Relaxed surfaces of CuBaF4 (I4/mcm)

Miller indices refer to the conventional cell with roughly a = 6.1 Å, c = 11.0 Å. A slab's termination, or an adsorbate's site, needn't be the most stable one. Unless it was free, the lattice is the bulk crystal's, which may come from another functional.

A (100) slab (8 Ba, 8 Cu and 32 F atoms), relaxed in r2SCAN:
48
Lattice="5.9905 0 0 0 10.9363 0 0 0 26.6965" pbc="T T F"
F 4.086 1.314 8.064
F 1.905 4.154 8.064
F 1.905 6.782 8.064
F 4.086 9.622 8.064
Cu 3.105 0 8.928
Ba 0 2.734 8.892
Cu 2.885 5.468 8.928
Ba 0 8.202 8.892
F 2.009 1.302 9.791
F 3.981 4.166 9.791
F 3.981 6.77 9.791
F 2.009 9.634 9.791
F 5.076 1.325 10.939
F 0.915 4.143 10.939
F 0.915 6.794 10.939
F 5.076 9.611 10.939
Ba 2.995 2.734 11.829
Ba 2.995 8.202 11.829
Cu 0.028 0 11.894
Cu 5.963 5.468 11.894
F 0.991 1.313 12.842
F 5 4.155 12.842
F 5 6.781 12.842
F 0.991 9.624 12.842
F 3.986 1.313 13.854
F 2.005 4.155 13.854
F 2.005 6.781 13.854
F 3.986 9.624 13.854
Cu 3.023 0 14.803
Cu 2.967 5.468 14.803
Ba 0 2.734 14.867
Ba 0 8.202 14.867
F 2.081 1.325 15.758
F 3.91 4.143 15.758
F 3.91 6.794 15.758
F 2.081 9.611 15.758
F 5.004 1.302 16.905
F 0.986 4.166 16.906
F 0.986 6.77 16.906
F 5.004 9.634 16.905
Cu 0.11 0 17.768
Ba 2.995 2.734 17.805
Cu 5.88 5.468 17.768
Ba 2.995 8.202 17.805
F 1.09 1.314 18.632
F 4.9 4.154 18.632
F 4.9 6.782 18.632
F 1.09 9.622 18.632

A (112) slab (16 Ba, 16 Cu and 64 F atoms), relaxed in r2SCAN:
96
Lattice="8.4718 0 0 0 13.8338 0 0 0 28.7971" pbc="T T F"
F 6.354 3.98 8.116
F 6.354 10.897 8.115
F 4.962 0.292 8.794
F 7.745 0.292 8.794
F 4.962 7.209 8.794
F 7.745 7.209 8.794
F 2.118 3.021 8.946
F 2.118 9.938 8.946
F 2.118 6.372 9.138
F 2.118 13.289 9.138
Ba 4.343 4.768 9.296
Ba 8.365 4.768 9.296
Ba 4.343 11.685 9.296
Ba 8.365 11.685 9.296
Cu 2.118 1.255 9.37
Cu 2.118 8.172 9.37
Cu 6.354 1.353 9.46
Cu 6.354 8.27 9.46
F 4.991 2.416 10.266
F 7.716 2.416 10.266
F 4.991 9.333 10.266
F 7.716 9.333 10.266
F 6.354 5.344 10.913
F 6.354 12.261 10.913
F 2.118 1.312 11.229
F 2.118 8.229 11.229
F 0.784 4.584 11.83
F 3.452 4.584 11.83
F 0.784 11.501 11.83
F 3.452 11.501 11.83
F 6.354 0.554 12.5
F 6.354 7.471 12.5
Ba 4.247 2.162 12.73
Ba 8.461 2.162 12.73
Cu 2.118 5.604 12.691
Ba 4.247 9.079 12.73
Ba 8.461 9.079 12.73
Cu 2.118 12.521 12.691
Cu 6.354 5.603 12.768
Cu 6.354 12.52 12.768
F 6.354 3.741 13.078
F 6.354 10.658 13.078
F 0.763 6.633 13.51
F 3.473 6.633 13.51
F 0.763 13.55 13.51
F 3.473 13.55 13.51
F 2.118 2.812 14.154
F 2.118 9.729 14.154
F 6.354 5.833 14.643
F 6.354 12.75 14.643
F 4.999 2.013 15.287
F 7.709 2.013 15.287
F 4.999 8.93 15.287
F 7.709 8.93 15.287
F 2.118 4.904 15.72
F 2.118 11.821 15.719
Cu 2.118 3.043 16.029
Cu 2.118 9.959 16.029
Cu 6.354 3.041 16.106
Ba 0.011 6.484 16.067
Ba 4.225 6.484 16.067
Cu 6.354 9.958 16.106
Ba 0.011 13.401 16.067
Ba 4.225 13.401 16.067
F 2.118 1.175 16.297
F 2.118 8.092 16.297
F 5.02 4.061 16.967
F 7.688 4.061 16.967
F 5.02 10.978 16.967
F 7.688 10.978 16.967
F 6.354 0.417 17.568
F 6.354 7.333 17.568
F 2.118 3.301 17.884
F 2.118 10.218 17.884
F 0.755 6.23 18.531
F 3.481 6.23 18.531
F 0.755 13.147 18.531
F 3.481 13.147 18.531
Cu 2.118 0.376 19.337
Cu 2.118 7.293 19.337
Cu 6.354 0.474 19.427
Cu 6.354 7.39 19.427
Ba 0.107 3.878 19.501
Ba 4.129 3.878 19.501
Ba 0.107 10.795 19.501
Ba 4.129 10.795 19.501
F 6.354 2.274 19.66
F 6.354 9.191 19.66
F 6.354 5.624 19.851
F 6.354 12.541 19.851
F 0.727 1.437 20.003
F 3.509 1.437 20.003
F 0.727 8.354 20.003
F 3.509 8.354 20.003
F 2.118 4.665 20.682
F 2.118 11.582 20.682

A (111) slab (12 Ba, 12 Cu and 48 F atoms), relaxed in r2SCAN with the first 30 atoms held:
72
Lattice="8.4718 0 0 4.2359 11.7279 0 0 0 28.365" pbc="T T F"
F 5.003 9.737 11.85
F 7.705 9.737 11.85
F 6.354 6.602 12.084
Cu 6.354 10.963 12.325
Cu 10.59 10.963 12.325
F 2.118 3.596 12.565
F 0.767 0.461 12.8
F 3.469 0.461 12.8
F 10.59 9.249 13.11
Ba 4.236 7.649 13.312
Ba 8.472 7.649 13.312
F 10.59 6.048 13.515
F 5.003 3.108 13.825
F 7.705 3.108 13.825
F 10.59 11.701 14.059
Cu 2.118 4.334 14.3
Cu 6.354 4.334 14.3
F 6.354 8.695 14.54
F 5.003 5.56 14.775
F 7.705 5.56 14.775
F 2.118 2.62 15.085
Ba 4.236 1.02 15.287
Ba 8.472 1.02 15.287
F 6.354 11.147 15.49
F 3.469 8.207 15.8
F 9.239 8.207 15.8
F 2.118 5.072 16.034
Cu 6.354 9.433 16.275
Cu 10.59 9.433 16.275
F 6.354 2.066 16.515
F 10.354 10.39 8.028
F 6.337 10.103 8.409
F 10.533 7.541 8.621
Cu 6.063 0.195 9
Cu 2.058 0.043 9.215
Ba 4.006 9.061 9.214
F 0.139 0.026 9.251
F 6.157 1.963 9.31
F 4.013 0.007 9.354
F 5.993 7.303 9.432
Ba 8.464 8.788 9.365
F 9.714 4.442 9.862
F 4.02 4.952 9.853
F 2.062 1.653 10.076
Cu 2.283 5.901 10.244
Cu 5.658 5.807 10.529
F 10.488 10.291 10.56
F 9.225 6.884 10.926
F 3.494 7.198 10.924
Ba 8.403 2.647 11.239
F 6.21 4.163 11.233
Ba 4.205 2.523 11.267
F 6.345 0.95 11.621
F 9.262 10.69 16.784
F 11.943 10.653 16.801
F 6.368 7.706 17.079
Ba 4.168 6.138 17.285
Ba 8.612 6.227 17.322
F 6.435 4.645 17.554
F 0.843 1.423 17.725
F 3.494 1.863 17.778
F 6.465 10.181 17.996
Cu 6.962 2.94 18.09
Cu 1.935 2.867 18.195
F 10.643 7.416 18.152
F 8.711 3.766 18.61
F 2.895 4.346 18.681
F 6.789 1.44 19.138
Ba 8.556 11.517 19.226
Ba 4.314 11.161 19.303
F 10.565 10.479 20.173
F 2.195 0.056 20.45

A (101) slab (8 Ba, 8 Cu and 32 F atoms), relaxed in r2SCAN:
48
Lattice="5.9905 0 0 0 12.4695 0 0 0 26.7205" pbc="T T F"
F 4.188 5.118 8.018
Cu 5.36 4.021 8.918
F 4.106 2.488 9.15
F 0.907 8.497 9.292
F 0.722 2.836 9.368
Ba 2.809 6.783 9.403
F 0.563 5.41 9.474
Ba 5.913 0.355 9.56
F 4.292 10.947 9.789
F 2.289 1.048 10.602
Cu 2.884 2.84 10.633
F 3.717 4.544 10.721
Cu 5.88 9.141 10.714
F 0.921 10.743 10.698
F 4.875 7.513 10.82
F 5.01 0.837 11.865
F 2.034 6.963 11.879
Ba 3.043 11.382 12.016
Ba 5.974 5.351 12.098
F 1.859 3.286 12.175
F 5.004 9.646 12.318
F 5.055 3.112 13.179
Cu 0.011 1.488 13.341
F 2.027 9.224 13.271
Cu 2.981 7.622 13.385
F 3.927 5.999 13.547
F 0.966 12.357 13.455
F 3.979 11.934 14.407
Ba 3.009 3.761 14.628
F 1.133 5.825 14.55
Ba 5.94 10.198 14.709
F 0.958 2.148 14.847
F 3.973 8.273 14.861
F 4.108 1.598 15.906
F 5.266 4.567 16.006
F 2.073 10.836 16.027
Cu 3.102 12.439 16.01
Cu 0.108 6.272 16.093
F 0.704 8.063 16.124
F 4.692 10.633 16.937
Ba 3.07 8.755 17.166
Ba 0.184 2.329 17.323
F 2.431 3.701 17.253
F 2.083 0.613 17.432
F 2.271 6.274 17.356
F 4.877 6.623 17.575
Cu 3.623 5.09 17.808
F 4.796 3.994 18.708

A (103) slab (16 Ba, 16 Cu and 64 F atoms), relaxed in r2SCAN with the first 34 atoms held:
96
Lattice="5.9905 0 0 0 21.0374 0 0 0 28.3817" pbc="T T F"
F 0.955 6.744 12.007
F 3.951 17.263 12.007
F 3.951 5.818 12.571
Cu 0 8.244 12.634
F 0.955 16.337 12.571
Cu 2.995 18.763 12.634
F 5.035 0.151 12.696
F 2.04 10.67 12.696
F 5.035 9.743 13.26
F 2.04 20.262 13.26
Ba 2.995 1.705 13.412
Ba 0 12.224 13.412
F 2.04 4.186 13.564
F 5.035 14.704 13.564
F 5.035 3.259 14.128
F 2.04 13.778 14.128
Cu 2.995 5.685 14.191
Cu 0 16.204 14.191
F 0.955 8.111 14.253
F 3.951 18.63 14.253
F 3.951 7.185 14.817
F 0.955 17.703 14.817
Ba 2.995 9.665 14.969
Ba 0 20.184 14.969
F 0.955 1.627 15.122
F 3.951 12.146 15.122
F 3.951 0.701 15.685
Cu 0 3.126 15.748
F 0.955 11.219 15.685
Cu 2.995 13.645 15.748
F 2.04 5.552 15.81
F 5.035 16.071 15.81
F 5.035 4.626 16.374
F 2.04 15.145 16.374
F 2.857 1.929 8.147
F 1.389 7.353 8.35
F 4.797 7.352 8.336
F 4.42 18.303 8.414
F 0.728 12.222 8.511
Cu 0.104 6.058 8.753
Ba 0.094 9.703 8.861
Ba 3.224 20.395 8.993
F 1.417 4.834 9.393
F 0.754 21.021 9.404
F 4.8 4.939 9.509
F 3.921 10.787 9.472
Cu 0.253 13.646 9.546
F 1.512 15.226 9.562
Cu 2.962 2.833 9.685
F 4.982 14.826 10.192
Ba 5.936 17.344 10.19
Ba 3.062 6.811 10.335
F 3.992 1.456 10.527
F 2.011 9.284 10.501
F 4.933 19.664 10.774
F 5.122 8.396 10.966
F 2.067 18.881 10.97
Cu 5.964 0.175 11.079
Cu 2.996 10.81 11.089
F 3.026 3.77 11.226
F 1.075 12.892 11.172
F 0.976 1.74 11.54
F 3.982 12.292 11.692
Ba 0.029 4.198 11.841
Ba 2.93 14.749 11.81
Ba 2.964 17.681 16.54
Ba 5.968 7.161 16.578
F 4.94 9.72 16.803
F 2.036 20.158 16.853
F 0.187 17.955 17.198
Cu 3.066 0.656 17.317
F 1.721 9.064 17.323
Cu 0.085 11.17 17.327
F 0.959 3 17.4
F 3.956 13.534 17.376
F 4.157 2.169 17.603
F 1.195 12.689 17.742
F 5.096 20.256 17.833
Ba 5.972 15.107 18.062
Ba 3.155 4.458 18.227
F 1.617 6.605 18.537
F 4.226 6.956 18.558
Cu 2.705 8.131 18.698
Cu 0.181 18.914 18.734
F 4.189 16.993 18.859
F 2.341 0.868 19.01
F 5.384 11.395 19.031
F 1.574 17.155 19.169
Ba 5.829 1.368 19.382
Ba 3.042 12.21 19.466
F 3.131 9.661 19.612
Cu 2.917 15.887 19.681
F 4.642 3.457 19.997
F 1.655 14.564 20.047
F 4.231 14.595 20.038
F 0.222 19.887 20.243

A (211) slab (16 Ba, 16 Cu and 64 F atoms), relaxed in r2SCAN with the first 30 atoms held:
96
Lattice="12.4695 0 0 5.7558 12.0954 0 0 0 26.0538" pbc="T T F"
Ba 10.072 4.108 11.255
F 3.051 5.901 11.332
Ba 6.715 10.156 11.255
F 12.163 11.949 11.332
Cu 6.235 2.967 11.905
Cu 15.347 9.015 11.905
F 9.419 0.032 12.479
F 6.062 6.08 12.479
Ba 2.398 1.826 12.556
Ba 11.511 7.874 12.556
F 4.623 3.261 12.838
F 13.735 9.308 12.838
F 11.775 5.254 12.95
F 8.419 11.301 12.95
F 8.368 4.983 13.104
F 17.48 11.03 13.104
Cu 11.031 0.685 13.206
Cu 7.674 6.732 13.206
F 10.337 2.434 13.309
F 6.98 8.482 13.309
F 6.929 2.163 13.463
F 16.041 8.211 13.463
F 14.081 4.156 13.575
F 10.725 10.204 13.575
F 12.642 1.337 13.934
Ba 3.837 5.591 13.857
F 9.286 7.385 13.934
Ba 12.949 11.639 13.857
Cu 12.469 4.45 14.507
Cu 9.113 10.498 14.507
F 5.941 4.394 7.88
F 15.054 10.442 7.88
F 1.423 1.845 8.396
F 10.536 7.893 8.396
F 6.664 1.853 8.481
Ba 3.884 2.575 8.548
F 15.777 7.901 8.481
Ba 12.997 8.623 8.548
F 3.124 4.971 8.668
F 12.236 11.019 8.668
Cu 7.178 3.532 9.016
Cu 16.291 9.58 9.016
Cu 12.511 1.982 9.571
F 8.018 5.042 9.595
Cu 9.154 8.03 9.571
F 17.131 11.089 9.595
Ba 8.469 0.191 9.695
Ba 5.112 6.239 9.695
F 12.446 4.024 9.848
F 9.089 10.072 9.848
F 10.68 1.923 9.977
F 7.323 7.97 9.977
F 3.994 0.642 10.373
F 5.397 3.705 10.425
Cu 14.056 5.056 10.383
F 13.106 6.69 10.373
F 14.51 9.752 10.425
Cu 10.699 11.104 10.383
F 2.379 3.353 10.583
F 11.491 9.401 10.583
F 7.804 2.66 10.804
F 4.447 8.708 10.804
F 0.637 0.751 10.92
F 9.75 6.798 10.92
F 3.175 1.275 15.05
F 12.287 7.323 15.05
Ba 8.719 3.168 15.311
Ba 5.362 9.216 15.311
F 10.837 4.766 15.444
F 7.48 10.814 15.444
Cu 4.798 2.028 15.642
F 3.965 3.715 15.619
Cu 13.911 8.075 15.642
F 13.078 9.763 15.619
F 5.478 0.278 15.791
F 14.591 6.326 15.791
F 8.273 0.553 16.061
F 13.242 3.721 16.078
F 4.916 6.601 16.061
F 9.886 9.769 16.078
F 10.696 1.445 16.195
F 6.353 2.826 16.222
F 7.339 7.493 16.195
F 15.466 8.874 16.222
Ba 0.905 1.098 16.435
Ba 10.017 7.146 16.435
Cu 6.472 5.973 16.929
Cu 15.585 12.02 16.929
F 8.186 5.174 17.065
F 17.298 11.222 17.065
Ba 2.907 4.678 17.628
Ba 12.019 10.726 17.628
F 2.383 2.33 18.085
F 5.413 5.027 18.127
F 11.496 8.378 18.085
F 14.525 11.075 18.127

A (102) slab (12 Ba, 12 Cu and 48 F atoms), relaxed in r2SCAN:
72
Lattice="5.9905 0 0 0 16.2217 0 0 0 26.7051" pbc="T T F"
F 2.353 7.597 7.631
F 3.636 15.707 7.633
F 4.446 2.818 8.013
F 1.546 10.928 8.014
Cu 3.147 1.104 8.291
Ba 3.025 5.003 8.346
Cu 2.844 9.214 8.291
Ba 2.968 13.112 8.347
F 1.907 2.465 8.522
F 4.085 10.574 8.523
F 5.022 6.446 8.774
F 0.964 14.547 8.77
F 0.972 5.056 9.902
F 5.016 13.167 9.91
F 3.915 0.822 10.023
F 2.077 8.931 10.023
Ba 5.902 2.578 10.246
Ba 0.091 10.689 10.247
Cu 0.025 6.653 10.328
Cu 5.967 14.763 10.327
F 0.889 0.143 10.723
F 3.886 4.311 10.687
F 5.108 8.255 10.732
F 2.105 12.422 10.687
F 1.996 2.843 11.92
F 1.023 6.751 11.925
F 3.996 10.952 11.921
F 4.974 14.87 11.926
Cu 2.933 4.42 12.326
Cu 3.059 12.53 12.326
Ba 2.968 0.393 12.39
Ba 3.024 8.503 12.39
F 4.992 2.121 12.739
F 3.891 5.999 12.696
F 1.001 10.231 12.74
F 2.103 14.11 12.695
F 0.896 0.638 14.009
F 1.997 4.516 13.966
F 5.098 8.748 14.01
F 3.996 12.627 13.965
Ba 5.964 6.243 14.315
Ba 0.029 14.355 14.315
Cu 5.928 2.217 14.379
Cu 0.064 10.328 14.379
F 4.991 3.794 14.785
F 1.978 7.989 14.779
F 1 11.906 14.785
F 4.018 16.107 14.78
F 0.891 2.325 16.019
F 3.884 6.493 15.982
F 5.1 10.436 16.018
F 2.113 14.603 15.973
Cu 2.972 8.095 16.378
Cu 3.02 16.205 16.377
Ba 2.906 4.058 16.459
Ba 3.086 12.17 16.458
F 0.92 5.815 16.682
F 5.072 13.927 16.682
F 3.967 1.58 16.803
F 2.02 9.692 16.795
F 2.027 0.19 17.931
F 3.959 8.311 17.935
F 4.902 4.172 18.183
F 1.09 12.284 18.183
Ba 0.03 1.634 18.359
Cu 0.152 5.533 18.414
Ba 5.963 9.746 18.359
Cu 5.839 13.644 18.414
F 1.451 3.819 18.692
F 4.541 11.931 18.691
F 0.641 7.151 19.073
F 5.348 15.261 19.074

A (114) slab (20 Ba, 20 Cu and 80 F atoms), relaxed in r2SCAN with the first 44 atoms held:
120
Lattice="8.4718 0 0 0 20.1665 0 0 0 27.2856" pbc="T T F"
F 6.354 7.186 11.717
F 2.118 17.27 11.717
F 2.118 2.202 11.806
F 6.354 12.285 11.806
F 5.003 1.067 12.538
F 7.705 1.067 12.538
F 0.767 6.051 12.45
F 3.469 6.051 12.45
Ba 0 8.601 12.494
Ba 4.236 8.601 12.494
F 0.767 11.15 12.538
F 3.469 11.15 12.538
F 5.003 16.135 12.45
F 7.705 16.135 12.45
Ba 0 18.684 12.494
Ba 4.236 18.684 12.494
F 6.354 4.916 13.183
F 2.118 14.999 13.183
F 6.354 10.015 13.271
F 2.118 20.098 13.271
Cu 2.118 1.779 13.643
Cu 6.354 1.779 13.643
Cu 2.118 11.863 13.643
Cu 6.354 11.863 13.643
F 2.118 3.628 14.015
F 6.354 13.711 14.015
F 2.118 8.726 14.103
F 6.354 18.809 14.103
F 5.003 2.492 14.747
F 7.705 2.492 14.747
F 0.767 12.576 14.747
F 3.469 12.576 14.747
Ba 0 5.042 14.791
Ba 4.236 5.042 14.791
F 5.003 7.591 14.835
F 7.705 7.591 14.835
Ba 0 15.125 14.791
Ba 4.236 15.125 14.791
F 0.767 17.674 14.835
F 3.469 17.674 14.835
F 2.118 1.357 15.48
F 6.354 11.44 15.48
F 2.118 6.456 15.568
F 6.354 16.539 15.568
F 6.998 8.603 7.538
F 1.475 18.685 7.538
F 4.307 9.615 7.912
F 4.165 19.699 7.914
F 2.449 7.527 8.113
F 6.023 17.611 8.112
F 2.098 1.565 8.849
Ba 0.057 7.031 8.771
Cu 6.015 9.476 8.837
F 6.373 11.648 8.85
Ba 8.415 17.113 8.77
Cu 2.456 19.559 8.837
Cu 2.848 9.096 9.007
Cu 5.625 19.179 9.007
F 6.257 0.789 9.403
F 2.214 10.873 9.402
F 6.552 5.671 9.528
F 1.92 15.754 9.528
F 7.636 9.332 9.992
F 0.834 19.415 9.991
Ba 0.035 2.047 10.177
Ba 4.207 2.234 10.165
F 0.787 4.719 10.151
Ba 8.436 12.129 10.177
Ba 4.265 12.317 10.166
F 7.685 14.802 10.151
F 3.475 4.632 10.293
F 4.997 14.716 10.293
F 4.884 9.746 10.352
F 3.585 19.831 10.354
F 1.925 8.363 10.563
F 6.546 18.446 10.563
F 6.425 3.453 10.995
F 2.047 13.536 10.996
Cu 2.132 5.325 11.34
Cu 6.371 5.317 11.334
Cu 2.1 15.401 11.334
Cu 6.34 15.408 11.34
Cu 6.34 8.317 15.946
Cu 2.132 18.401 15.946
Cu 2.1 8.325 15.951
Cu 6.371 18.408 15.952
F 6.425 0.106 16.29
F 2.047 10.189 16.289
F 6.546 5.28 16.722
F 1.925 15.362 16.722
F 3.585 3.895 16.932
F 4.884 13.979 16.934
F 4.997 9.01 16.993
F 3.475 19.093 16.993
Ba 4.207 1.325 17.12
Ba 0.035 1.512 17.108
F 7.685 8.924 17.135
Ba 4.265 11.408 17.12
Ba 8.436 11.596 17.108
F 0.787 19.007 17.134
F 0.834 4.31 17.294
F 7.636 14.393 17.293
F 1.92 7.972 17.758
F 6.552 18.054 17.758
F 6.257 2.77 17.883
F 2.214 12.852 17.884
Cu 5.625 4.547 18.278
Cu 2.848 14.63 18.278
F 2.098 1.994 18.436
Cu 2.456 4.166 18.448
F 6.373 12.078 18.436
Cu 6.015 14.249 18.449
Ba 8.415 6.612 18.515
Ba 0.057 16.694 18.515
F 6.023 6.115 19.173
F 2.449 16.198 19.173
F 4.165 4.026 19.372
F 4.307 14.11 19.374
F 1.475 5.04 19.748
F 6.998 15.122 19.747

A (213) slab (20 Ba, 20 Cu and 80 F atoms), relaxed in r2SCAN with the first 46 atoms held:
120
Lattice="13.3951 0 0 -2.679 13.5719 0 0 0 26.4883" pbc="T T F"
F 1.282 5.278 11.244
F -0.058 12.064 11.244
Cu 0 3.966 11.678
Cu -1.34 10.752 11.678
F 12.113 2.654 12.112
F 10.774 9.44 12.112
Ba 2.679 0.97 12.218
Ba 1.34 7.756 12.218
F 8.949 2.873 12.41
F 7.61 9.659 12.41
F 4.446 2.941 12.503
F 3.106 9.727 12.503
F 6.755 6.359 12.714
F 5.416 13.145 12.714
F 1.282 3.16 12.801
Cu 4.019 4.759 12.757
F -0.058 9.946 12.801
Cu 2.679 11.545 12.757
F 3.591 6.578 13.012
F 2.252 13.364 13.012
F -0.912 6.646 13.105
F -2.252 13.432 13.105
Ba 6.698 1.763 13.297
Ba 5.358 8.549 13.297
F 10.658 0.079 13.402
F 9.319 6.865 13.402
Cu 8.037 5.553 13.837
Cu 6.698 12.339 13.837
F 6.755 4.24 14.271
F 5.416 11.026 14.271
Ba 10.716 2.556 14.376
Ba 9.377 9.342 14.376
F 3.591 4.459 14.569
F 2.252 11.245 14.569
F 12.483 4.528 14.662
F 11.143 11.314 14.662
F 2.737 1.159 14.873
Cu 12.056 6.346 14.916
F 1.397 7.945 14.873
Cu 10.716 13.132 14.916
F 9.319 4.746 14.959
F 7.979 11.532 14.959
F 12.968 1.378 15.17
F 11.628 8.164 15.17
F 8.464 1.447 15.263
F 7.125 8.233 15.263
F 0.83 3.191 8.06
Ba 12.226 4.693 8.063
F 0.864 6.41 8.106
F -0.51 9.977 8.06
Ba 10.887 11.479 8.063
F -0.475 13.196 8.106
F 13.161 0.471 8.306
F 4.774 6.63 8.302
F 11.822 7.257 8.306
F 3.434 13.416 8.302
Cu 1.481 1.374 8.495
Cu 0.142 8.16 8.495
F 3.217 2.27 8.673
F 1.877 9.055 8.672
F 5.504 3.712 8.848
F 4.164 10.497 8.848
F 10.119 3.583 8.869
F 8.78 10.369 8.869
Ba 2.972 5.017 8.972
Ba 1.632 11.803 8.972
Cu 5.072 2.028 9.486
Cu 3.732 8.813 9.485
Ba 6.578 6.199 9.981
Ba 5.238 12.985 9.981
F 4.302 0.53 10.244
F 2.962 7.315 10.243
F 9.79 1.351 10.326
F 8.451 8.137 10.326
F 0.864 1.615 10.476
F 6.687 1.778 10.501
F -0.475 8.401 10.476
F 5.347 8.563 10.501
Cu 9.433 3.196 10.585
F 12.136 4.845 10.554
Cu 8.094 9.982 10.585
F 10.796 11.631 10.554
F 8.938 5.021 10.747
F 7.599 11.807 10.747
F 4.535 5.072 11.007
F 3.195 11.857 11.006
Ba 12.092 0.278 11.105
Ba 10.752 7.064 11.105
F 5.411 1.85 15.473
F 4.071 8.636 15.473
Ba 1.383 3.34 15.637
Ba 0.044 10.126 15.637
Cu 4.095 0.628 16.157
Cu 2.755 7.414 16.157
Ba 5.082 4.215 16.575
F 2.021 5.77 16.565
Ba 3.742 11.001 16.575
F 0.681 12.556 16.565
Cu 7.397 0.962 16.747
F 11.379 6.171 16.724
Cu 6.057 7.748 16.747
F 10.039 12.957 16.724
F 6.945 6.057 16.863
F 5.606 12.843 16.863
F 3.381 2.53 17.145
F 10.87 2.686 17.069
F 2.041 9.316 17.145
F 9.531 9.472 17.069
F 5.757 0.104 17.282
F 4.418 6.89 17.282
F 7.267 2.776 17.391
F 5.927 9.562 17.391
Cu 12.076 1.216 17.549
Ba 9.211 4.656 17.473
Cu 10.736 8.002 17.549
Ba 7.872 11.442 17.473
F 0.171 2.228 17.638
F -1.169 9.014 17.638
F 10.723 0.213 18.301
F 9.383 6.999 18.301
